Relaxed structures from a DFT study of an adlayer of TiCp on Si-terminated C49-TiSi2(021) (axes a < c < b)

They can include metastable forms and reference structures, such as a clean host or a free molecule. Learned potentials proposed many of the starting structures, and made any amorphous part.

A slab (C5H5Si60Ti31), relaxed in rev-vdW-DF2 with the first 50 atoms held:
101
Lattice="11.7086 0 0 -1.6479 11.592 0 0 0 27.5" pbc="T T F"
Si 1.822 2.099 6
Si 10.859 4.418 6
Si 8.188 6.736 6
Si 5.517 9.055 6
Si 2.845 11.373 6
Si 8.806 2.053 6.371
Si 6.135 4.371 6.371
Si 3.464 6.689 6.371
Si 0.793 9.008 6.371
Si 9.83 11.326 6.371
Ti 7.108 0.096 7.026
Ti 4.437 2.414 7.026
Ti 1.766 4.732 7.026
Ti -0.906 7.051 7.026
Ti 8.132 9.369 7.026
Ti 11.299 2.226 7.299
Ti 8.627 4.544 7.299
Ti 5.956 6.863 7.299
Ti 3.285 9.181 7.299
Ti 0.614 11.499 7.299
Si 9.6 0.269 7.954
Si 6.929 2.587 7.954
Si 4.258 4.906 7.954
Si 1.586 7.224 7.954
Si -1.085 9.543 7.954
Si 4.876 0.222 8.325
Si 2.205 2.541 8.325
Si -0.466 4.859 8.325
Si 8.571 7.177 8.325
Si 5.9 9.496 8.325
Si 0.732 0.844 9.162
Si 9.77 3.162 9.162
Si 7.098 5.481 9.162
Si 4.427 7.799 9.162
Si 1.756 10.117 9.162
Si 7.717 0.797 9.533
Si 5.045 3.115 9.533
Si 2.374 5.434 9.533
Si -0.297 7.752 9.533
Si 8.74 10.07 9.533
Ti 3.347 1.158 10.188
Ti 0.676 3.477 10.188
Ti 9.713 5.795 10.188
Ti 7.042 8.114 10.188
Ti 4.371 10.432 10.188
Ti 10.209 0.97 10.46
Ti 7.538 3.289 10.46
Ti 4.866 5.607 10.46
Ti 2.195 7.926 10.46
Ti -0.476 10.244 10.46
Si 5.837 1.345 11.128
Si 3.171 3.654 11.136
Si 0.51 5.968 11.128
Si 9.538 8.285 11.123
Si 6.86 10.609 11.123
Si 1.146 1.321 11.531
Si 10.192 3.633 11.516
Si 7.504 5.95 11.509
Si 4.834 8.267 11.509
Si 2.162 10.602 11.516
Si 8.711 1.957 12.319
Si 6.042 4.269 12.333
Si 3.376 6.582 12.334
Si 0.712 8.9 12.32
Si 9.732 11.213 12.322
Si 3.915 1.822 12.81
Si 1.253 4.132 12.811
Si 10.324 6.452 12.775
Si 7.637 8.799 12.753
Si 4.936 11.129 12.776
Ti 8.592 4.496 13.336
Ti 3.242 9.139 13.336
Ti 11.244 2.148 13.376
Ti 5.922 6.823 13.36
Ti 0.544 11.434 13.376
Ti 10.211 8.969 13.55
Ti 6.457 2.054 13.603
Ti 3.79 4.367 13.611
Ti 1.125 6.682 13.603
Ti 7.444 11.373 13.552
Si 8.495 6.948 14.34
Si 5.686 9.389 14.342
Si 4.795 0.123 14.363
Si 2.131 2.454 14.38
Si -0.553 4.765 14.363
Si 8.875 2.16 14.643
Si 0.887 9.091 14.644
Si 6.23 4.473 14.654
Si 3.553 6.798 14.654
Si 9.818 11.312 14.667
Ti 7.961 9.17 15.406
H 6.904 7.127 17.421
H 9.577 7.505 17.436
C 7.413 8.088 17.433
C 8.821 8.286 17.442
C 6.788 9.365 17.432
C 9.067 9.681 17.44
C 7.809 10.354 17.426
H 7.657 11.431 17.427
H 5.717 9.552 17.451
H 10.046 10.153 17.46

A slab (C5H5Si60Ti31), relaxed in rev-vdW-DF2 with the first 50 atoms held:
101
Lattice="11.7086 0 0 -1.6479 11.592 0 0 0 27.5" pbc="T T F"
Si 1.822 2.099 6
Si 10.859 4.418 6
Si 8.188 6.736 6
Si 5.517 9.055 6
Si 2.845 11.373 6
Si 8.806 2.053 6.371
Si 6.135 4.371 6.371
Si 3.464 6.689 6.371
Si 0.793 9.008 6.371
Si 9.83 11.326 6.371
Ti 7.108 0.096 7.026
Ti 4.437 2.414 7.026
Ti 1.766 4.732 7.026
Ti -0.906 7.051 7.026
Ti 8.132 9.369 7.026
Ti 11.299 2.226 7.299
Ti 8.627 4.544 7.299
Ti 5.956 6.863 7.299
Ti 3.285 9.181 7.299
Ti 0.614 11.499 7.299
Si 9.6 0.269 7.954
Si 6.929 2.587 7.954
Si 4.258 4.906 7.954
Si 1.586 7.224 7.954
Si -1.085 9.543 7.954
Si 4.876 0.222 8.325
Si 2.205 2.541 8.325
Si -0.466 4.859 8.325
Si 8.571 7.177 8.325
Si 5.9 9.496 8.325
Si 0.732 0.844 9.162
Si 9.77 3.162 9.162
Si 7.098 5.481 9.162
Si 4.427 7.799 9.162
Si 1.756 10.117 9.162
Si 7.717 0.797 9.533
Si 5.045 3.115 9.533
Si 2.374 5.434 9.533
Si -0.297 7.752 9.533
Si 8.74 10.07 9.533
Ti 3.347 1.158 10.188
Ti 0.676 3.477 10.188
Ti 9.713 5.795 10.188
Ti 7.042 8.114 10.188
Ti 4.371 10.432 10.188
Ti 10.209 0.97 10.46
Ti 7.538 3.289 10.46
Ti 4.866 5.607 10.46
Ti 2.195 7.926 10.46
Ti -0.476 10.244 10.46
Si 5.852 1.331 11.128
Si 3.172 3.648 11.123
Si 0.494 5.972 11.123
Si 9.531 8.3 11.128
Si 6.865 10.609 11.136
Si 1.138 1.313 11.509
Si 10.177 3.63 11.509
Si 7.504 5.965 11.516
Si 4.841 8.275 11.531
Si 2.178 10.588 11.516
Si 8.718 1.945 12.333
Si 6.054 4.262 12.319
Si 3.365 6.576 12.322
Si 0.697 8.912 12.319
Si 9.736 11.224 12.334
Si 3.957 1.816 12.776
Si 1.27 4.162 12.752
Si 10.277 6.492 12.774
Si 7.609 8.777 12.811
Si 4.947 11.088 12.81
Ti 8.584 4.502 13.336
Ti 0.578 11.45 13.336
Ti 11.264 2.186 13.36
Ti 5.886 6.797 13.376
Ti 3.23 9.103 13.376
Ti 6.467 2.044 13.603
Ti 3.845 4.332 13.552
Ti 1.076 6.734 13.55
Ti 10.151 9.009 13.603
Ti 7.485 11.322 13.611
Si 2.129 2.312 14.341
Si 11.025 4.751 14.339
Si 4.789 0.127 14.363
Si 8.489 7.078 14.363
Si 5.824 9.41 14.38
Si 6.232 4.454 14.643
Si 0.862 9.112 14.644
Si 8.894 2.16 14.654
Si 3.452 6.675 14.668
Si 9.925 11.429 14.654
Ti 1.59 4.532 15.405
H 2.337 2.376 17.447
H -0.252 3.143 17.416
C 1.974 3.4 17.43
C 0.611 3.805 17.43
C 2.78 4.571 17.425
H 3.867 4.599 17.428
C 0.573 5.226 17.44
C 1.907 5.701 17.439
H -0.323 5.842 17.437
H 2.21 6.745 17.46

A slab (C5H5Si60Ti31), relaxed in rev-vdW-DF2 with the first 50 atoms held:
101
Lattice="11.7086 0 0 -1.6479 11.592 0 0 0 27.5" pbc="T T F"
Si 1.822 2.099 6
Si 10.859 4.418 6
Si 8.188 6.736 6
Si 5.517 9.055 6
Si 2.845 11.373 6
Si 8.806 2.053 6.371
Si 6.135 4.371 6.371
Si 3.464 6.689 6.371
Si 0.793 9.008 6.371
Si 9.83 11.326 6.371
Ti 7.108 0.096 7.026
Ti 4.437 2.414 7.026
Ti 1.766 4.732 7.026
Ti -0.906 7.051 7.026
Ti 8.132 9.369 7.026
Ti 11.299 2.226 7.299
Ti 8.627 4.544 7.299
Ti 5.956 6.863 7.299
Ti 3.285 9.181 7.299
Ti 0.614 11.499 7.299
Si 9.6 0.269 7.954
Si 6.929 2.587 7.954
Si 4.258 4.906 7.954
Si 1.586 7.224 7.954
Si -1.085 9.543 7.954
Si 4.876 0.222 8.325
Si 2.205 2.541 8.325
Si -0.466 4.859 8.325
Si 8.571 7.177 8.325
Si 5.9 9.496 8.325
Si 0.732 0.844 9.162
Si 9.77 3.162 9.162
Si 7.098 5.481 9.162
Si 4.427 7.799 9.162
Si 1.756 10.117 9.162
Si 7.717 0.797 9.533
Si 5.045 3.115 9.533
Si 2.374 5.434 9.533
Si -0.297 7.752 9.533
Si 8.74 10.07 9.533
Ti 3.347 1.158 10.188
Ti 0.676 3.477 10.188
Ti 9.713 5.795 10.188
Ti 7.042 8.114 10.188
Ti 4.371 10.432 10.188
Ti 10.209 0.97 10.46
Ti 7.538 3.289 10.46
Ti 4.866 5.607 10.46
Ti 2.195 7.926 10.46
Ti -0.476 10.244 10.46
Si 5.852 1.331 11.128
Si 3.172 3.648 11.124
Si 0.494 5.972 11.123
Si 9.531 8.3 11.128
Si 6.866 10.609 11.136
Si 1.139 1.313 11.509
Si 10.177 3.63 11.509
Si 7.505 5.965 11.516
Si 4.841 8.275 11.531
Si 2.178 10.588 11.516
Si 8.719 1.946 12.333
Si 6.054 4.263 12.319
Si 3.365 6.576 12.321
Si 0.697 8.912 12.32
Si 9.737 11.224 12.334
Si 3.957 1.816 12.776
Si 1.27 4.162 12.753
Si 10.278 6.493 12.775
Si 7.61 8.777 12.811
Si 4.947 11.088 12.81
Ti 8.585 4.503 13.336
Ti 0.579 11.451 13.337
Ti 11.264 2.186 13.36
Ti 5.886 6.798 13.376
Ti 3.23 9.103 13.376
Ti 1.077 6.734 13.55
Ti 6.467 2.045 13.603
Ti 3.846 4.333 13.552
Ti 10.152 9.009 13.603
Ti 7.485 11.323 13.611
Si 2.129 2.313 14.342
Si 11.026 4.752 14.341
Si 4.79 0.128 14.363
Si 8.49 7.079 14.364
Si 5.825 9.411 14.38
Si 6.232 4.454 14.643
Si 0.862 9.112 14.644
Si 8.895 2.161 14.654
Si 3.452 6.675 14.666
Si 9.925 11.43 14.654
Ti 1.592 4.535 15.406
H 2.1 2.315 17.445
H -0.388 3.366 17.419
C 1.854 3.374 17.426
C 0.544 3.928 17.428
C 2.785 4.449 17.427
H 3.868 4.358 17.425
C 0.664 5.345 17.443
C 2.043 5.666 17.448
H -0.158 6.056 17.436
H 2.461 6.67 17.476

A slab (C10H10Si60Ti32), relaxed in rev-vdW-DF2 with the first 50 atoms held:
112
Lattice="11.7086 0 0 -1.6479 11.592 0 0 0 27.5" pbc="T T F"
Si 1.822 2.099 6
Si 10.859 4.418 6
Si 8.188 6.736 6
Si 5.517 9.055 6
Si 2.845 11.373 6
Si 8.806 2.053 6.371
Si 6.135 4.371 6.371
Si 3.464 6.689 6.371
Si 0.793 9.008 6.371
Si 9.83 11.326 6.371
Ti 7.108 0.096 7.026
Ti 4.437 2.414 7.026
Ti 1.766 4.732 7.026
Ti -0.906 7.051 7.026
Ti 8.132 9.369 7.026
Ti 11.299 2.226 7.299
Ti 8.627 4.544 7.299
Ti 5.956 6.863 7.299
Ti 3.285 9.181 7.299
Ti 0.614 11.499 7.299
Si 9.6 0.269 7.954
Si 6.929 2.587 7.954
Si 4.258 4.906 7.954
Si 1.586 7.224 7.954
Si -1.085 9.543 7.954
Si 4.876 0.222 8.325
Si 2.205 2.541 8.325
Si -0.466 4.859 8.325
Si 8.571 7.177 8.325
Si 5.9 9.496 8.325
Si 0.732 0.844 9.162
Si 9.77 3.162 9.162
Si 7.098 5.481 9.162
Si 4.427 7.799 9.162
Si 1.756 10.117 9.162
Si 7.717 0.797 9.533
Si 5.045 3.115 9.533
Si 2.374 5.434 9.533
Si -0.297 7.752 9.533
Si 8.74 10.07 9.533
Ti 3.347 1.158 10.188
Ti 0.676 3.477 10.188
Ti 9.713 5.795 10.188
Ti 7.042 8.114 10.188
Ti 4.371 10.432 10.188
Ti 10.209 0.97 10.46
Ti 7.538 3.289 10.46
Ti 4.866 5.607 10.46
Ti 2.195 7.926 10.46
Ti -0.476 10.244 10.46
Si 5.846 1.339 11.121
Si 3.17 3.647 11.126
Si 0.504 5.965 11.117
Si 9.529 8.294 11.118
Si 6.859 10.606 11.126
Si 1.136 1.311 11.525
Si 10.184 3.622 11.509
Si 7.496 5.955 11.509
Si 4.833 8.266 11.525
Si 2.169 10.594 11.517
Si 8.716 1.954 12.327
Si 6.051 4.267 12.327
Si 3.372 6.575 12.331
Si 0.708 8.911 12.315
Si 9.728 11.217 12.327
Si 10.312 6.485 12.737
Si 3.948 1.815 12.777
Si 1.27 4.152 12.759
Si 7.626 8.796 12.759
Si 4.936 11.12 12.776
Ti 8.6 4.512 13.332
Ti 11.256 2.166 13.399
Ti 5.904 6.812 13.396
Ti 3.236 9.121 13.374
Ti 0.559 11.443 13.374
Ti 1.087 6.732 13.539
Ti 10.206 8.978 13.54
Ti 6.466 2.054 13.589
Ti 3.849 4.333 13.553
Ti 7.443 11.374 13.553
Si 11.025 4.755 14.345
Si 8.499 6.948 14.348
Si 4.794 0.127 14.361
Si 2.138 2.319 14.356
Si 5.69 9.398 14.358
Si 0.875 9.103 14.648
Si 8.884 2.174 14.657
Si 6.247 4.466 14.656
Si 3.458 6.686 14.681
Si 9.828 11.319 14.676
Ti 1.594 4.547 15.411
Ti 7.969 9.17 15.41
H -0.036 2.921 17.428
C 2.136 3.474 17.446
C 0.732 3.692 17.446
C 2.778 4.74 17.432
H 3.852 4.91 17.432
C 0.504 5.095 17.447
H -0.468 5.582 17.447
C 1.763 5.746 17.435
H 1.924 6.821 17.44
H 7.814 6.882 17.414
C 7.891 7.966 17.416
H 10.109 8.322 17.429
H 5.746 8.618 17.418
C 9.098 8.723 17.442
C 6.801 8.882 17.419
C 7.334 10.202 17.449
H 6.759 11.124 17.442
H 2.633 2.507 17.455
C 8.748 10.098 17.475
H 9.447 10.931 17.517

A slab (C10H10Si60Ti32), relaxed in rev-vdW-DF2 with the first 50 atoms held:
112
Lattice="11.7086 0 0 -1.6479 11.592 0 0 0 27.5" pbc="T T F"
Si 1.822 2.099 6
Si 10.859 4.418 6
Si 8.188 6.736 6
Si 5.517 9.055 6
Si 2.845 11.373 6
Si 8.806 2.053 6.371
Si 6.135 4.371 6.371
Si 3.464 6.689 6.371
Si 0.793 9.008 6.371
Si 9.83 11.326 6.371
Ti 7.108 0.096 7.026
Ti 4.437 2.414 7.026
Ti 1.766 4.732 7.026
Ti -0.906 7.051 7.026
Ti 8.132 9.369 7.026
Ti 11.299 2.226 7.299
Ti 8.627 4.544 7.299
Ti 5.956 6.863 7.299
Ti 3.285 9.181 7.299
Ti 0.614 11.499 7.299
Si 9.6 0.269 7.954
Si 6.929 2.587 7.954
Si 4.258 4.906 7.954
Si 1.586 7.224 7.954
Si -1.085 9.543 7.954
Si 4.876 0.222 8.325
Si 2.205 2.541 8.325
Si -0.466 4.859 8.325
Si 8.571 7.177 8.325
Si 5.9 9.496 8.325
Si 0.732 0.844 9.162
Si 9.77 3.162 9.162
Si 7.098 5.481 9.162
Si 4.427 7.799 9.162
Si 1.756 10.117 9.162
Si 7.717 0.797 9.533
Si 5.045 3.115 9.533
Si 2.374 5.434 9.533
Si -0.297 7.752 9.533
Si 8.74 10.07 9.533
Ti 3.347 1.158 10.188
Ti 0.676 3.477 10.188
Ti 9.713 5.795 10.188
Ti 7.042 8.114 10.188
Ti 4.371 10.432 10.188
Ti 10.209 0.97 10.46
Ti 7.538 3.289 10.46
Ti 4.866 5.607 10.46
Ti 2.195 7.926 10.46
Ti -0.476 10.244 10.46
Si 5.846 1.339 11.121
Si 3.17 3.647 11.125
Si 0.503 5.965 11.117
Si 9.529 8.294 11.118
Si 6.859 10.606 11.126
Si 1.136 1.311 11.524
Si 10.184 3.621 11.509
Si 7.495 5.955 11.509
Si 4.832 8.266 11.525
Si 2.169 10.594 11.517
Si 8.715 1.953 12.326
Si 6.051 4.266 12.326
Si 3.372 6.575 12.331
Si 0.708 8.911 12.316
Si 9.728 11.217 12.327
Si 10.312 6.484 12.737
Si 3.947 1.815 12.777
Si 1.27 4.152 12.758
Si 7.626 8.796 12.759
Si 4.936 11.12 12.777
Ti 8.599 4.511 13.331
Ti 11.257 2.166 13.399
Ti 5.903 6.812 13.396
Ti 3.234 9.121 13.374
Ti 0.559 11.442 13.373
Ti 1.086 6.731 13.539
Ti 10.204 8.978 13.54
Ti 6.465 2.054 13.588
Ti 3.848 4.333 13.553
Ti 7.443 11.374 13.553
Si 11.024 4.756 14.346
Si 8.499 6.947 14.348
Si 4.794 0.127 14.361
Si 2.137 2.317 14.356
Si 5.688 9.397 14.358
Si 0.872 9.102 14.648
Si 8.886 2.176 14.656
Si 6.247 4.466 14.656
Si 3.459 6.69 14.681
Si 9.827 11.319 14.677
Ti 1.592 4.545 15.411
Ti 7.965 9.166 15.411
H 0.032 2.841 17.423
C 2.178 3.488 17.446
C 0.765 3.644 17.444
C 2.763 4.781 17.436
C 0.475 5.036 17.447
H 3.828 4.998 17.44
H -0.518 5.478 17.449
C 1.705 5.742 17.437
H 1.82 6.823 17.443
H 7.63 6.89 17.408
C 7.793 7.965 17.415
H 10.032 8.138 17.429
C 9.057 8.62 17.445
H 5.708 8.787 17.424
C 6.78 8.965 17.42
C 7.418 10.238 17.45
H 6.919 11.203 17.445
H 2.717 2.545 17.453
C 8.821 10.018 17.477
H 9.586 10.79 17.519

A slab (C10H10Si60Ti32), relaxed in rev-vdW-DF2 with the first 50 atoms held:
112
Lattice="11.7086 0 0 -1.6479 11.592 0 0 0 27.5" pbc="T T F"
Si 1.822 2.099 6
Si 10.859 4.418 6
Si 8.188 6.736 6
Si 5.517 9.055 6
Si 2.845 11.373 6
Si 8.806 2.053 6.371
Si 6.135 4.371 6.371
Si 3.464 6.689 6.371
Si 0.793 9.008 6.371
Si 9.83 11.326 6.371
Ti 7.108 0.096 7.026
Ti 4.437 2.414 7.026
Ti 1.766 4.732 7.026
Ti -0.906 7.051 7.026
Ti 8.132 9.369 7.026
Ti 11.299 2.226 7.299
Ti 8.627 4.544 7.299
Ti 5.956 6.863 7.299
Ti 3.285 9.181 7.299
Ti 0.614 11.499 7.299
Si 9.6 0.269 7.954
Si 6.929 2.587 7.954
Si 4.258 4.906 7.954
Si 1.586 7.224 7.954
Si -1.085 9.543 7.954
Si 4.876 0.222 8.325
Si 2.205 2.541 8.325
Si -0.466 4.859 8.325
Si 8.571 7.177 8.325
Si 5.9 9.496 8.325
Si 0.732 0.844 9.162
Si 9.77 3.162 9.162
Si 7.098 5.481 9.162
Si 4.427 7.799 9.162
Si 1.756 10.117 9.162
Si 7.717 0.797 9.533
Si 5.045 3.115 9.533
Si 2.374 5.434 9.533
Si -0.297 7.752 9.533
Si 8.74 10.07 9.533
Ti 3.347 1.158 10.188
Ti 0.676 3.477 10.188
Ti 9.713 5.795 10.188
Ti 7.042 8.114 10.188
Ti 4.371 10.432 10.188
Ti 10.209 0.97 10.46
Ti 7.538 3.289 10.46
Ti 4.866 5.607 10.46
Ti 2.195 7.926 10.46
Ti -0.476 10.244 10.46
Si 5.835 1.338 11.118
Si 3.165 3.651 11.126
Si 0.503 5.976 11.121
Si 9.536 8.284 11.126
Si 6.87 10.602 11.118
Si 1.138 1.31 11.525
Si 10.183 3.638 11.517
Si 7.503 5.948 11.525
Si 4.841 8.259 11.509
Si 2.153 10.592 11.509
Si 8.722 1.955 12.315
Si 6.034 4.263 12.328
Si 3.373 6.591 12.327
Si 0.708 8.904 12.327
Si 9.737 11.21 12.328
Si 4.969 11.122 12.738
Si 3.931 1.841 12.759
Si 1.241 4.166 12.776
Si 10.316 6.452 12.776
Si 7.635 8.787 12.759
Ti 3.257 9.149 13.332
Ti 11.25 2.165 13.374
Ti 8.574 4.487 13.374
Ti 5.913 6.803 13.396
Ti 0.56 11.448 13.397
Ti 6.512 2.024 13.54
Ti 7.453 11.368 13.54
Ti 3.748 4.419 13.553
Ti 1.124 6.691 13.589
Ti 10.213 8.969 13.553
Si 5.683 9.392 14.348
Si 3.157 11.587 14.349
Si 1.994 2.443 14.356
Si -0.549 4.765 14.361
Si 8.504 6.954 14.356
Si 8.89 2.148 14.647
Si 6.134 4.365 14.677
Si 3.544 6.811 14.658
Si 0.902 9.104 14.658
Si 9.824 11.324 14.677
Ti 4.273 2.218 15.41
Ti 7.956 9.177 15.41
C 4.382 1.029 17.423
H 2.158 1.311 17.409
C 3.153 1.748 17.422
H 6.508 1.752 17.434
C 5.444 1.978 17.441
C 3.455 3.138 17.45
H 2.732 3.95 17.437
H 7.514 6.915 17.404
C 7.726 7.981 17.416
H 9.968 8.044 17.44
H 5.681 8.899 17.418
C 6.76 9.027 17.415
C 7.458 10.268 17.443
H 7.009 11.258 17.436
H 2.841 11.539 17.432
C 4.865 3.277 17.468
H 5.408 4.218 17.504
C 9.019 8.575 17.45
C 8.85 9.982 17.477
H 9.65 10.717 17.519

A slab (C10H10Si60Ti32), relaxed in rev-vdW-DF2 with the first 50 atoms held:
112
Lattice="11.7086 0 0 -1.6479 11.592 0 0 0 27.5" pbc="T T F"
Si 1.822 2.099 6
Si 10.859 4.418 6
Si 8.188 6.736 6
Si 5.517 9.055 6
Si 2.845 11.373 6
Si 8.806 2.053 6.371
Si 6.135 4.371 6.371
Si 3.464 6.689 6.371
Si 0.793 9.008 6.371
Si 9.83 11.326 6.371
Ti 7.108 0.096 7.026
Ti 4.437 2.414 7.026
Ti 1.766 4.732 7.026
Ti -0.906 7.051 7.026
Ti 8.132 9.369 7.026
Ti 11.299 2.226 7.299
Ti 8.627 4.544 7.299
Ti 5.956 6.863 7.299
Ti 3.285 9.181 7.299
Ti 0.614 11.499 7.299
Si 9.6 0.269 7.954
Si 6.929 2.587 7.954
Si 4.258 4.906 7.954
Si 1.586 7.224 7.954
Si -1.085 9.543 7.954
Si 4.876 0.222 8.325
Si 2.205 2.541 8.325
Si -0.466 4.859 8.325
Si 8.571 7.177 8.325
Si 5.9 9.496 8.325
Si 0.732 0.844 9.162
Si 9.77 3.162 9.162
Si 7.098 5.481 9.162
Si 4.427 7.799 9.162
Si 1.756 10.117 9.162
Si 7.717 0.797 9.533
Si 5.045 3.115 9.533
Si 2.374 5.434 9.533
Si -0.297 7.752 9.533
Si 8.74 10.07 9.533
Ti 3.347 1.158 10.188
Ti 0.676 3.477 10.188
Ti 9.713 5.795 10.188
Ti 7.042 8.114 10.188
Ti 4.371 10.432 10.188
Ti 10.209 0.97 10.46
Ti 7.538 3.289 10.46
Ti 4.866 5.607 10.46
Ti 2.195 7.926 10.46
Ti -0.476 10.244 10.46
Si 5.841 1.329 11.125
Si 3.175 3.647 11.118
Si 0.492 5.975 11.117
Si 9.531 8.288 11.126
Si 6.869 10.612 11.121
Si 1.146 1.304 11.509
Si 10.166 3.637 11.509
Si 7.504 5.947 11.525
Si 4.841 8.275 11.517
Si 2.16 10.585 11.525
Si 8.722 1.949 12.327
Si 6.043 4.256 12.329
Si 3.38 6.593 12.316
Si 0.692 8.9 12.328
Si 9.739 11.228 12.327
Si 1.275 4.166 12.737
Si 3.941 1.832 12.759
Si 10.297 6.477 12.76
Si 7.608 8.801 12.779
Si 4.973 11.089 12.775
Ti 11.271 2.195 13.331
Ti 8.574 4.494 13.397
Ti 5.908 6.802 13.375
Ti 3.232 9.124 13.374
Ti 0.571 11.44 13.397
Ti 3.758 4.413 13.541
Ti 1.169 6.659 13.538
Ti 6.518 2.014 13.552
Ti 10.115 9.058 13.555
Ti 7.49 11.328 13.589
Si 1.989 2.437 14.347
Si -0.538 4.63 14.346
Si 4.809 -0.001 14.355
Si 8.365 7.08 14.36
Si 5.818 9.402 14.361
Si 3.545 6.786 14.648
Si 8.915 2.148 14.657
Si 6.128 4.368 14.678
Si 0.791 9 14.677
Si 9.909 11.451 14.656
Ti 4.264 2.223 15.41
Ti 10.649 6.854 15.411
H 3.571 0.022 17.405
H 6.137 0.862 17.44
C 3.904 1.057 17.422
H 1.977 2.2 17.429
C 3.064 2.205 17.421
C 3.899 3.359 17.439
H 3.566 4.394 17.434
H 9.955 4.661 17.413
H 0.823 5.475 17.422
C 10.299 5.692 17.426
C -0.052 6.121 17.442
C 9.473 6.851 17.435
C 10.319 7.995 17.444
H 9.995 9.033 17.443
C 5.256 1.499 17.452
C 5.251 2.915 17.469
H 6.133 3.551 17.504
H 8.386 6.861 17.452
C -0.041 7.536 17.46
H 0.848 8.161 17.487

A slab (C15H15Si60Ti33), relaxed in rev-vdW-DF2 with the first 50 atoms held:
123
Lattice="11.7086 0 0 -1.6479 11.592 0 0 0 27.5" pbc="T T F"
Si 1.822 2.099 6
Si 10.859 4.418 6
Si 8.188 6.736 6
Si 5.517 9.055 6
Si 2.845 11.373 6
Si 8.806 2.053 6.371
Si 6.135 4.371 6.371
Si 3.464 6.689 6.371
Si 0.793 9.008 6.371
Si 9.83 11.326 6.371
Ti 7.108 0.096 7.026
Ti 4.437 2.414 7.026
Ti 1.766 4.732 7.026
Ti -0.906 7.051 7.026
Ti 8.132 9.369 7.026
Ti 11.299 2.226 7.299
Ti 8.627 4.544 7.299
Ti 5.956 6.863 7.299
Ti 3.285 9.181 7.299
Ti 0.614 11.499 7.299
Si 9.6 0.269 7.954
Si 6.929 2.587 7.954
Si 4.258 4.906 7.954
Si 1.586 7.224 7.954
Si -1.085 9.543 7.954
Si 4.876 0.222 8.325
Si 2.205 2.541 8.325
Si -0.466 4.859 8.325
Si 8.571 7.177 8.325
Si 5.9 9.496 8.325
Si 0.732 0.844 9.162
Si 9.77 3.162 9.162
Si 7.098 5.481 9.162
Si 4.427 7.799 9.162
Si 1.756 10.117 9.162
Si 7.717 0.797 9.533
Si 5.045 3.115 9.533
Si 2.374 5.434 9.533
Si -0.297 7.752 9.533
Si 8.74 10.07 9.533
Ti 3.347 1.158 10.188
Ti 0.676 3.477 10.188
Ti 9.713 5.795 10.188
Ti 7.042 8.114 10.188
Ti 4.371 10.432 10.188
Ti 10.209 0.97 10.46
Ti 7.538 3.289 10.46
Ti 4.866 5.607 10.46
Ti 2.195 7.926 10.46
Ti -0.476 10.244 10.46
Si 5.839 1.329 11.132
Si 3.174 3.642 11.117
Si 0.488 5.981 11.114
Si 9.548 8.279 11.116
Si 6.854 10.611 11.116
Si 1.147 1.312 11.51
Si 10.16 3.635 11.52
Si 7.51 5.935 11.521
Si 4.831 8.274 11.51
Si 2.161 10.582 11.521
Si 8.71 1.941 12.326
Si 6.037 4.261 12.329
Si 3.376 6.605 12.322
Si 0.706 8.906 12.34
Si 9.761 11.226 12.319
Si 1.258 4.191 12.721
Si 7.663 8.792 12.724
Si 3.967 1.843 12.762
Si 10.3 6.469 12.767
Si 4.964 11.139 12.766
Ti 11.25 2.19 13.353
Ti 8.569 4.478 13.43
Ti 5.926 6.813 13.356
Ti 3.248 9.162 13.408
Ti 0.604 11.458 13.403
Ti 6.481 2.074 13.535
Ti 3.756 4.423 13.525
Ti 1.172 6.671 13.54
Ti 10.135 9.054 13.542
Ti 7.551 11.298 13.522
Si 1.983 2.427 14.237
Si 5.822 9.266 14.25
Si -0.528 4.628 14.364
Si 8.355 7.079 14.355
Si 4.709 0.013 14.537
Si 9.937 11.442 14.649
Si 8.828 2.059 14.687
Si 6.137 4.396 14.691
Si 3.563 6.802 14.655
Si 0.802 9.017 14.699
Ti 10.626 6.852 15.422
Ti 4.148 2.359 15.468
Ti 5.493 11.432 15.472
H 2.388 4.594 16.701
H 7.515 9.379 16.719
H 9.78 0.373 17.046
H 1.484 2.053 17.005
C 2.968 3.741 17.045
C 6.829 10.157 17.047
C 2.503 2.398 17.168
C 7.154 11.522 17.21
H 4.896 9.055 17.324
C 4.332 3.765 17.416
H 4.972 4.645 17.428
H 9.402 4.85 17.399
C 9.962 5.782 17.437
C 9.409 7.09 17.432
H 8.348 7.327 17.435
C 5.452 9.99 17.364
H 0.373 5.077 17.502
C -0.332 5.903 17.479
C -0.007 7.283 17.485
H 0.997 7.7 17.517
C 10.481 8.024 17.452
H 10.388 9.107 17.455
C 7.629 0.619 17.628
C 3.591 1.595 17.606
C 4.928 11.255 17.731
H 3.542 0.528 17.807
C 4.724 2.446 17.758
H 7.584 1.681 17.853
H 5.704 2.157 18.111
H 3.909 11.443 18.05
